Relaxed structures from a DFT study of interstitial H near the interface of nitrided SiO2 on 4H-SiC(11-20)

They can include metastable forms and reference structures, such as a clean host or a free molecule. Learned potentials proposed many of the starting structures, and made any amorphous part.

A periodic cell (C68H5N12O60Si107, net moment 1 μB), relaxed in r2SCAN:
252
Lattice="10.6618 0 0 0 10.0772 0 0.2082 1.0451 27.3764" pbc="T T T"
Si 2.631 0.149 0.616
C 2.72 2.118 0.569
Si 8.016 0.409 0.744
Si 0.942 2.891 0.675
Si 9.933 5.391 0.689
Si 6.2 7.838 0.732
C 6.3 9.706 0.707
Si 6.265 2.854 0.815
N 0.866 4.661 0.84
Si 0.918 7.83 0.783
N 0.998 9.593 0.844
N 7.849 2.16 0.918
N 6.21 4.611 0.901
Si 4.632 5.332 0.898
N 4.612 7.06 0.905
N 9.99 7.14 0.897
C 0.036 2.124 2.145
C 8.929 4.67 2.131
C 3.614 9.664 2.138
Si 0.075 0.238 2.179
Si 5.372 0.266 2.216
Si 3.566 2.747 2.222
Si 8.913 2.78 2.198
C 3.571 4.638 2.217
Si 1.803 5.263 2.217
Si 7.167 5.292 2.223
C 1.865 7.149 2.22
C 7.196 7.175 2.16
Si 3.63 7.768 2.234
Si 8.972 7.803 2.191
C 8.959 9.701 2.162
C 5.339 2.15 2.258
Si 2.713 0.221 3.727
Si 8.069 0.251 3.748
C 2.694 2.116 3.744
Si 0.917 2.758 3.73
Si 9.821 5.282 3.743
Si 6.289 7.803 3.744
C 0.934 9.688 3.744
C 6.282 9.693 3.737
C 8.063 2.151 3.759
Si 6.273 2.768 3.787
C 0.931 4.645 3.755
C 6.281 4.661 3.768
Si 4.492 5.281 3.776
C 4.508 7.176 3.77
C 9.823 7.184 3.751
Si 0.951 7.797 3.765
Si 0.058 0.241 5.292
Si 5.391 0.241 5.286
C 0.051 2.135 5.287
C 5.379 2.134 5.3
Si 3.601 2.749 5.293
Si 8.938 2.765 5.301
C 3.603 4.639 5.296
C 8.938 4.652 5.283
Si 1.823 5.277 5.291
Si 7.164 5.278 5.305
C 1.836 7.171 5.291
C 7.169 7.176 5.28
Si 3.612 7.798 5.3
Si 8.945 7.802 5.294
C 3.611 9.686 5.274
C 8.943 9.689 5.284
C 2.715 2.134 6.832
C 8.049 2.137 6.84
Si 0.941 2.758 6.831
Si 6.271 2.764 6.834
C 0.943 4.646 6.831
C 6.273 4.651 6.837
Si 4.497 5.275 6.838
Si 9.832 5.282 6.823
C 4.499 7.173 6.832
C 9.832 7.175 6.826
Si 0.945 7.798 6.827
Si 6.276 7.8 6.823
C 0.946 9.686 6.834
C 6.276 9.687 6.821
Si 2.72 10.319 6.827
Si 8.053 10.321 6.828
C 5.381 2.137 8.366
C 10.713 2.133 8.37
Si 3.603 2.761 8.374
Si 8.938 2.758 8.379
C 3.607 4.648 8.372
C 8.941 4.647 8.366
Si 1.831 5.274 8.368
Si 7.165 5.283 8.368
C 1.837 7.172 8.358
C 7.169 7.175 8.353
Si 3.613 7.799 8.372
Si 8.945 7.798 8.362
C 3.609 9.688 8.368
C 8.944 9.686 8.367
Si 5.386 10.319 8.358
Si 10.721 10.318 8.379
C 2.713 2.134 9.923
C 8.044 2.135 9.92
Si 0.933 2.754 9.91
Si 6.267 2.763 9.901
C 0.94 4.643 9.906
C 6.275 4.651 9.906
Si 4.5 5.281 9.903
Si 9.825 5.273 9.906
C 4.509 7.177 9.91
C 9.838 7.169 9.894
Si 0.955 7.794 9.897
Si 6.285 7.801 9.89
C 0.948 9.683 9.93
C 6.279 9.688 9.889
Si 2.723 10.315 9.916
Si 8.057 10.319 9.907
C 5.383 2.147 11.433
C 3.621 4.656 11.444
Si 1.834 5.267 11.435
Si 7.153 5.284 11.444
C 1.849 7.174 11.422
C 7.178 7.181 11.422
Si 8.966 7.798 11.43
C 8.941 9.69 11.45
Si 5.4 10.323 11.42
C 10.705 2.127 11.451
Si 8.921 2.746 11.469
Si 3.594 2.764 11.463
C 8.925 4.64 11.454
Si 3.63 7.798 11.454
C 3.612 9.695 11.464
Si 10.718 10.307 11.481
C 2.667 2.143 13.047
Si 0.892 2.72 13.018
Si 6.252 2.77 12.987
C 0.932 4.624 12.985
C 6.267 4.66 13.026
Si 4.482 5.288 13.004
Si 9.845 5.282 12.963
C 4.554 7.171 13.023
C 9.888 7.169 12.964
Si 0.996 7.787 12.977
Si 6.32 7.796 12.98
C 6.294 9.691 12.961
Si 2.706 10.335 13.011
Si 8.071 10.297 13.016
C 8.02 2.124 13.05
C 0.952 9.675 13.087
N 2.013 7.104 14.248
N 10.577 2.003 14.336
N 5.226 2.141 14.269
N 3.493 4.625 14.324
N 7.323 7.137 14.284
Si 1.882 5.369 14.417
Si 8.937 7.815 14.442
N 9.01 9.578 14.358
Si 5.346 10.454 14.376
Si 8.992 2.763 14.544
Si 3.643 2.872 14.473
Si 7.242 5.378 14.47
Si 3.589 7.82 14.485
C 3.65 9.685 14.491
C 8.998 4.666 14.553
Si 10.599 10.327 14.568
H 3.14 10.041 15.396
O 6.342 10.11 15.594
O 0.919 5.153 15.74
H 8.413 2.271 15.815
O 6.465 4.926 15.82
O 9.643 7.109 15.757
Si 9.978 5.498 15.918
O 4.177 7.319 15.92
O 3.141 2.517 16.004
O 0.439 9.894 16.091
O 4.152 4.678 17.141
Si 5.737 5.043 17.236
Si 6.391 10.008 17.171
Si 3.33 3.316 17.416
O 9.533 5.053 17.415
Si 4.635 7.589 17.44
O 5.136 9.111 17.648
O 7.773 9.327 17.594
Si 0.526 9.966 17.72
O 6.413 1.401 17.793
O 5.836 6.557 17.782
O 0.382 1.436 18.141
O 1.896 3.574 18.089
O 6.401 3.992 18.264
O 1.951 9.432 18.276
O 4.212 2.495 18.515
O 3.425 7.329 18.483
O 10.079 9.137 18.584
Si 5.82 2.557 18.721
Si 0.938 2.659 19.016
Si 9.864 5.017 18.991
Si 8.523 9.272 19.014
O 0.423 6.042 19.325
Si 2.736 8.504 19.348
O 10.316 3.535 19.456
O 7.881 8.015 19.802
O 8.609 5.481 19.92
O 8.256 10.575 19.954
O 3.927 9.314 20.082
O 6.288 2.315 20.237
O 1.808 2.158 20.284
O 1.776 7.908 20.513
Si 0.649 6.786 20.747
Si 8.422 6.856 20.773
Si 7.196 1.191 20.967
O 9.888 7.393 21.247
Si 4.549 9.785 21.487
O 6.137 10.133 21.476
Si 2.351 1.842 21.752
O 3.746 1.051 21.859
O 1.031 5.712 21.91
O 7.447 6.624 22.038
O 8.046 1.948 22.126
O 1.18 0.984 22.488
O 2.651 3.18 22.628
O 9.67 4.112 22.63
O 4.269 8.6 22.564
O 6.995 4.206 22.946
Si 8.322 3.264 23.035
Si 10.821 5.152 23.158
Si 6.835 5.783 23.291
O 5.292 6.297 23.563
Si 4.92 7.873 23.837
O 10.153 6.354 23.977
O 6.34 8.558 24.096
Si 1.046 10.839 24.082
Si 2.302 3.398 24.189
O 1.176 4.533 24.248
O 1.944 9.576 24.512
O 10.165 10.719 24.472
O 8.602 2.785 24.564
O 7.663 5.982 24.676
O 1.697 2.048 24.833
O 8.862 8.254 25.033
O 7.573 10.529 25.006
O 3.579 3.822 25.093
Si 9.075 6.655 25.123
Si 8.909 1.336 25.205
O 3.943 8.075 25.157
Si 7.42 8.946 25.21
Si 2.833 9.141 25.785
H 3.898 6.287 26.071
Si 4.018 3.893 26.637
O 9.511 6.126 26.584
O 6.896 8.412 26.634
O 3.398 10.447 26.621
O 9.166 1.327 26.79
O 5.589 3.524 26.829
H 0.43 3.621 26.8
O 4.099 5.682 26.817
O 1.862 8.336 26.791
H 5.97 11.092 27.191

A periodic cell (C68H5N12O60Si107, net moment 1 μB), relaxed in r2SCAN:
252
Lattice="10.6618 0 0 0 10.0772 0 0.2082 1.0451 27.3764" pbc="T T T"
Si 2.657 0.19 0.605
C 2.743 2.145 0.562
Si 0.956 2.878 0.641
Si 8.001 0.414 0.742
Si 9.921 5.362 0.679
Si 6.207 7.821 0.734
C 6.295 9.695 0.707
Si 6.273 2.867 0.792
N 0.899 4.677 0.815
Si 4.597 5.297 0.801
N 1.027 9.667 0.788
N 7.854 2.167 0.906
N 6.215 4.619 0.906
N 4.621 7.049 0.911
N 9.953 7.096 0.853
Si 0.792 7.947 1.028
C 0.046 2.128 2.129
C 8.934 4.661 2.132
C 3.618 9.669 2.136
Si 0.072 0.195 2.175
Si 5.378 0.269 2.213
Si 3.592 2.751 2.214
Si 8.915 2.773 2.184
C 3.586 4.644 2.229
Si 1.821 5.274 2.224
Si 7.169 5.299 2.212
C 1.898 7.141 2.248
C 7.212 7.183 2.169
Si 3.65 7.761 2.224
Si 9.016 7.825 2.193
C 8.936 9.725 2.164
C 5.354 2.153 2.25
Si 2.717 0.231 3.728
Si 8.061 0.258 3.742
C 2.697 2.128 3.731
Si 0.915 2.75 3.724
Si 9.816 5.287 3.738
Si 0.926 7.825 3.736
Si 6.299 7.805 3.745
C 6.28 9.696 3.741
C 8.063 2.158 3.76
Si 6.274 2.774 3.773
C 0.929 4.644 3.75
C 6.285 4.667 3.768
Si 4.495 5.283 3.776
C 4.516 7.183 3.777
C 9.817 7.175 3.768
C 0.947 9.711 3.759
Si 0.061 0.249 5.292
Si 5.39 0.242 5.284
C 0.046 2.141 5.282
C 5.379 2.14 5.296
Si 3.598 2.759 5.283
Si 8.936 2.766 5.3
C 3.6 4.648 5.298
C 8.935 4.652 5.285
Si 1.821 5.287 5.29
Si 7.162 5.29 5.302
C 1.829 7.181 5.289
C 7.17 7.183 5.289
Si 3.607 7.802 5.298
Si 8.944 7.803 5.295
C 3.612 9.691 5.275
C 8.943 9.694 5.284
C 2.713 2.138 6.827
C 8.044 2.14 6.838
Si 0.937 2.763 6.823
Si 6.267 2.765 6.833
C 0.938 4.651 6.829
C 6.27 4.655 6.836
Si 4.492 5.283 6.835
Si 9.826 5.285 6.825
C 4.497 7.179 6.837
C 9.831 7.179 6.832
Si 0.946 7.801 6.826
Si 6.274 7.805 6.823
C 0.942 9.69 6.837
C 6.274 9.692 6.823
Si 2.717 10.321 6.822
Si 8.052 10.323 6.826
C 5.377 2.141 8.365
C 10.711 2.136 8.366
Si 3.6 2.763 8.372
Si 8.934 2.761 8.376
C 3.602 4.651 8.371
C 8.935 4.65 8.367
Si 1.826 5.282 8.366
Si 7.16 5.286 8.369
C 1.834 7.177 8.363
C 7.166 7.179 8.357
Si 3.609 7.803 8.373
Si 8.944 7.801 8.364
C 3.606 9.693 8.368
C 8.941 9.69 8.368
Si 5.384 10.323 8.358
Si 10.717 10.319 8.379
C 2.709 2.137 9.921
C 8.04 2.138 9.919
Si 0.929 2.756 9.91
Si 6.263 2.765 9.899
C 0.935 4.645 9.904
C 6.27 4.654 9.907
Si 4.495 5.284 9.905
Si 9.82 5.277 9.907
C 4.506 7.181 9.913
C 9.835 7.173 9.899
Si 0.952 7.797 9.899
Si 6.283 7.803 9.893
C 0.944 9.687 9.932
C 6.275 9.691 9.89
Si 2.72 10.318 9.916
Si 8.053 10.321 9.907
C 5.379 2.149 11.432
C 10.701 2.13 11.45
C 3.616 4.658 11.444
Si 1.83 5.269 11.436
Si 7.148 5.287 11.445
C 1.846 7.176 11.424
C 7.175 7.184 11.425
Si 8.962 7.801 11.433
Si 5.396 10.324 11.421
Si 8.917 2.747 11.47
Si 3.59 2.766 11.463
C 8.921 4.642 11.454
Si 3.627 7.8 11.456
C 3.608 9.697 11.464
C 8.938 9.692 11.451
Si 10.715 10.31 11.483
C 2.663 2.144 13.048
Si 0.888 2.722 13.018
Si 6.248 2.771 12.989
C 0.928 4.626 12.985
C 6.263 4.661 13.025
Si 4.478 5.29 13.005
Si 9.841 5.283 12.965
C 4.55 7.172 13.024
C 9.885 7.171 12.967
Si 0.993 7.788 12.981
Si 6.316 7.797 12.983
C 6.29 9.693 12.961
Si 2.703 10.337 13.013
Si 8.068 10.298 13.018
C 8.016 2.126 13.05
C 0.948 9.677 13.086
N 2.01 7.105 14.25
N 10.573 2.004 14.335
N 5.221 2.142 14.268
N 3.489 4.625 14.323
N 7.319 7.137 14.286
Si 1.879 5.37 14.419
Si 8.933 7.816 14.446
N 9.007 9.578 14.359
Si 5.343 10.455 14.378
Si 8.988 2.764 14.545
Si 3.639 2.872 14.477
Si 7.238 5.378 14.472
Si 3.586 7.82 14.488
C 3.647 9.686 14.492
C 8.995 4.667 14.553
Si 10.597 10.328 14.57
H 3.137 10.042 15.397
O 6.342 10.108 15.591
O 0.916 5.151 15.74
H 8.409 2.271 15.815
O 6.459 4.92 15.816
O 9.639 7.107 15.759
Si 9.975 5.496 15.922
O 4.18 7.316 15.916
O 3.138 2.517 16.006
O 0.443 9.891 16.087
O 4.153 4.671 17.144
Si 5.737 5.037 17.237
Si 6.396 10.003 17.17
Si 3.333 3.308 17.425
O 9.534 5.042 17.415
Si 4.639 7.584 17.438
O 5.14 9.107 17.643
O 7.778 9.319 17.588
Si 0.533 9.957 17.718
O 6.42 1.397 17.788
O 5.841 6.552 17.777
O 0.39 1.427 18.139
O 1.902 3.561 18.106
O 6.406 3.986 18.261
O 1.957 9.42 18.272
O 4.221 2.484 18.516
O 3.428 7.319 18.477
O 10.084 9.125 18.574
Si 5.829 2.549 18.722
Si 0.941 2.643 19.028
Si 9.869 5.004 18.992
Si 8.53 9.262 19.009
O 0.43 6.026 19.32
Si 2.742 8.492 19.347
O 10.317 3.521 19.456
O 7.889 8.004 19.794
O 8.614 5.471 19.917
O 8.269 10.568 19.945
O 3.934 9.303 20.075
O 6.303 2.308 20.233
O 1.798 2.129 20.299
O 1.784 7.891 20.51
Si 0.657 6.768 20.745
Si 8.43 6.848 20.77
Si 7.209 1.182 20.963
O 9.897 7.383 21.239
Si 4.564 9.769 21.479
O 6.152 10.119 21.459
Si 2.358 1.814 21.765
O 3.764 1.038 21.85
O 1.034 5.689 21.902
O 7.457 6.618 22.032
O 8.056 1.935 22.125
O 1.211 0.928 22.506
O 2.646 3.153 22.636
O 9.681 4.085 22.644
O 4.294 8.584 22.551
O 6.997 4.2 22.915
Si 8.318 3.256 23.034
Si 10.836 5.129 23.161
Si 6.833 5.773 23.28
O 5.294 6.284 23.539
Si 4.941 7.857 23.833
O 10.168 6.341 23.97
O 6.38 8.512 24.081
Si 1.02 10.838 24.101
Si 2.324 3.386 24.205
O 1.194 4.522 24.252
O 10.129 10.742 24.445
O 8.556 2.784 24.572
O 1.85 9.553 24.61
O 7.673 5.955 24.661
O 1.689 2.038 24.839
O 7.561 10.504 25.008
O 3.604 3.774 25.094
Si 9.082 6.624 25.115
O 3.981 8.172 25.129
O 8.88 8.227 25.052
Si 8.877 1.336 25.205
Si 7.433 8.918 25.214
Si 2.888 9.172 25.77
Si 4.05 4.018 26.628
O 9.537 6.064 26.564
O 6.908 8.395 26.639
O 3.413 10.444 26.634
O 9.153 1.32 26.787
O 5.602 3.508 26.828
H 0.434 3.622 26.772
O 4.097 5.655 26.855
H 1.95 7.323 26.896
O 1.911 8.304 26.857
H 5.959 11.08 27.193

A periodic cell (C68H5N12O60Si107, charge +1), relaxed in HSE06:
252
Lattice="10.6618 0 0 0 10.0772 0 0.2082 1.0451 27.3764" pbc="T T T"
Si 2.644 0.142 0.618
C 2.729 2.11 0.577
Si 0.953 2.77 0.646
Si 8.011 0.406 0.732
Si 9.854 5.431 0.686
Si 6.201 7.819 0.725
C 6.3 9.692 0.715
Si 6.26 2.854 0.799
N 0.908 4.663 0.791
Si 4.593 5.287 0.8
Si 0.932 7.849 0.792
N 7.845 2.156 0.922
N 6.208 4.606 0.911
N 4.629 7.033 0.926
N 10.004 7.146 0.92
N 1.004 9.602 0.868
C 0.036 2.136 2.139
C 8.94 4.667 2.127
C 3.622 9.656 2.143
Si 0.073 0.231 2.191
Si 5.38 0.262 2.215
Si 3.583 2.736 2.223
Si 8.896 2.772 2.188
C 3.587 4.639 2.238
Si 7.155 5.29 2.214
C 1.878 7.16 2.234
C 7.206 7.174 2.166
Si 3.659 7.755 2.227
Si 8.971 7.815 2.21
C 8.96 9.71 2.166
C 5.344 2.146 2.256
Si 1.859 5.301 2.282
Si 2.721 0.217 3.727
Si 8.066 0.252 3.749
C 2.69 2.117 3.735
Si 0.92 2.745 3.74
C 0.923 4.64 3.736
Si 9.814 5.295 3.741
Si 6.3 7.802 3.75
C 0.938 9.693 3.749
C 6.286 9.694 3.737
C 8.063 2.155 3.757
Si 6.269 2.766 3.776
C 6.29 4.661 3.766
Si 4.505 5.277 3.785
C 4.52 7.175 3.778
C 9.831 7.19 3.759
Si 0.954 7.803 3.775
Si 0.057 0.242 5.298
Si 5.393 0.241 5.285
C 0.046 2.136 5.276
C 5.379 2.136 5.292
Si 3.6 2.75 5.289
Si 8.936 2.764 5.3
C 3.603 4.641 5.294
C 8.939 4.654 5.273
Si 1.829 5.277 5.297
Si 7.165 5.287 5.303
C 1.842 7.172 5.29
C 7.177 7.18 5.281
Si 3.622 7.799 5.305
Si 8.948 7.805 5.301
C 3.614 9.687 5.27
C 8.944 9.693 5.281
C 2.714 2.134 6.821
C 8.046 2.14 6.827
Si 0.94 2.757 6.824
Si 6.269 2.763 6.831
C 0.94 4.646 6.817
C 6.273 4.651 6.826
Si 4.497 5.279 6.836
Si 9.83 5.284 6.824
C 4.505 7.174 6.83
C 9.838 7.176 6.822
Si 0.95 7.799 6.831
Si 6.28 7.802 6.823
C 0.947 9.687 6.827
C 6.277 9.689 6.814
Si 2.721 10.318 6.824
Si 8.053 10.322 6.827
C 1.841 7.173 8.35
C 7.173 7.176 8.344
C 5.378 2.138 8.352
C 10.711 2.134 8.353
Si 3.603 2.759 8.37
Si 8.936 2.759 8.371
C 3.605 4.648 8.359
C 8.938 4.648 8.352
Si 1.831 5.279 8.361
Si 7.165 5.284 8.364
Si 3.615 7.8 8.37
Si 8.947 7.799 8.36
C 3.61 9.689 8.356
C 8.944 9.688 8.355
Si 5.386 10.322 8.354
Si 10.719 10.318 8.376
C 2.71 2.135 9.906
C 8.041 2.136 9.902
Si 0.932 2.754 9.901
Si 6.266 2.764 9.889
C 0.938 4.643 9.886
C 6.273 4.652 9.89
Si 4.5 5.282 9.896
Si 9.824 5.276 9.897
C 4.513 7.178 9.897
C 9.842 7.17 9.881
Si 0.957 7.795 9.889
Si 6.288 7.802 9.883
C 0.948 9.684 9.916
C 6.279 9.689 9.874
Si 2.723 10.317 9.908
Si 8.056 10.32 9.898
C 5.38 2.147 11.411
C 10.702 2.128 11.428
C 8.923 4.64 11.434
C 3.619 4.656 11.423
Si 1.834 5.268 11.421
Si 7.152 5.286 11.432
C 1.853 7.174 11.401
C 7.181 7.182 11.403
Si 3.633 7.799 11.444
Si 8.967 7.8 11.418
C 3.613 9.696 11.445
C 8.942 9.691 11.431
Si 5.399 10.324 11.409
Si 8.919 2.746 11.456
Si 3.592 2.764 11.452
Si 10.718 10.308 11.472
Si 9.845 5.284 12.945
C 9.893 7.17 12.939
C 6.297 9.692 12.941
C 2.665 2.144 13.025
C 8.018 2.126 13.026
Si 0.889 2.719 12.997
Si 6.25 2.77 12.968
C 0.93 4.623 12.958
C 6.266 4.661 13.002
Si 4.481 5.29 12.986
C 4.557 7.172 13.002
Si 0.999 7.789 12.958
Si 6.323 7.797 12.962
Si 2.707 10.338 12.993
Si 8.073 10.299 13.001
C 0.952 9.677 13.065
N 5.22 2.141 14.235
N 2.019 7.104 14.213
N 10.572 2.002 14.302
N 3.489 4.625 14.29
N 7.33 7.136 14.251
N 9.014 9.577 14.329
Si 1.882 5.372 14.39
Si 7.244 5.381 14.45
Si 8.94 7.816 14.415
Si 5.347 10.457 14.359
Si 8.993 2.767 14.52
Si 3.642 2.875 14.456
C 9 4.67 14.528
Si 3.589 7.823 14.465
C 3.65 9.688 14.465
Si 10.599 10.33 14.553
H 3.142 10.043 15.37
O 6.34 10.12 15.575
O 0.918 5.16 15.703
O 9.646 7.112 15.722
H 8.416 2.273 15.786
O 6.463 4.938 15.79
Si 9.982 5.505 15.896
O 4.169 7.324 15.894
O 3.149 2.527 15.983
O 0.44 9.906 16.07
O 4.157 4.68 17.106
Si 5.736 5.051 17.21
Si 6.379 10.015 17.156
Si 3.338 3.323 17.401
O 9.547 5.071 17.391
Si 4.628 7.593 17.416
O 5.12 9.118 17.609
O 7.751 9.331 17.593
O 5.831 6.565 17.748
Si 0.53 9.97 17.704
O 6.403 1.41 17.766
O 0.411 1.439 18.119
O 1.907 3.574 18.077
O 6.407 4 18.228
O 1.94 9.412 18.264
O 4.222 2.509 18.495
O 3.422 7.326 18.455
O 10.065 9.16 18.552
Si 5.828 2.57 18.698
Si 0.943 2.664 19.002
Si 9.87 5.02 18.969
Si 8.518 9.288 19.004
O 0.434 6.026 19.32
Si 2.736 8.491 19.334
O 10.31 3.532 19.415
O 7.9 8.027 19.799
O 8.615 5.491 19.889
O 8.256 10.589 19.943
O 3.931 9.296 20.063
O 6.304 2.337 20.208
O 1.786 2.174 20.289
O 1.786 7.887 20.5
Si 0.661 6.768 20.739
Si 8.435 6.858 20.755
Si 7.195 1.212 20.949
O 9.902 7.374 21.24
O 6.131 10.159 21.448
Si 4.552 9.783 21.462
Si 2.342 1.833 21.745
O 3.732 1.039 21.825
O 1.039 5.697 21.906
O 7.463 6.622 22.019
O 8.04 1.968 22.115
O 1.181 0.968 22.488
O 4.298 8.604 22.544
O 2.651 3.158 22.634
O 9.672 4.117 22.667
O 6.991 4.223 22.941
Si 8.31 3.277 23.031
Si 0.181 5.148 23.162
Si 6.834 5.801 23.271
O 5.303 6.317 23.549
Si 4.925 7.887 23.834
O 10.201 6.363 23.992
O 6.367 8.542 24.09
Si 1.012 10.845 24.077
Si 2.314 3.382 24.191
O 1.199 4.533 24.254
O 10.125 10.739 24.448
O 8.555 2.787 24.566
O 1.86 9.575 24.567
O 7.689 5.992 24.651
O 1.658 2.051 24.831
O 7.551 10.524 25.049
O 3.586 3.752 25.108
Si 9.088 6.67 25.088
O 3.973 8.198 25.129
O 8.876 8.265 25.05
Si 8.879 1.344 25.195
Si 7.421 8.937 25.211
Si 2.829 9.147 25.775
Si 4.044 3.984 26.628
O 9.543 6.145 26.57
O 6.92 8.398 26.646
O 3.377 10.45 26.64
O 9.163 1.344 26.786
O 5.592 3.488 26.845
H 0.422 3.617 26.767
O 1.88 8.326 26.824
O 4.064 5.613 26.892
H 5.972 11.08 27.199
H 1.624 6.058 27.345
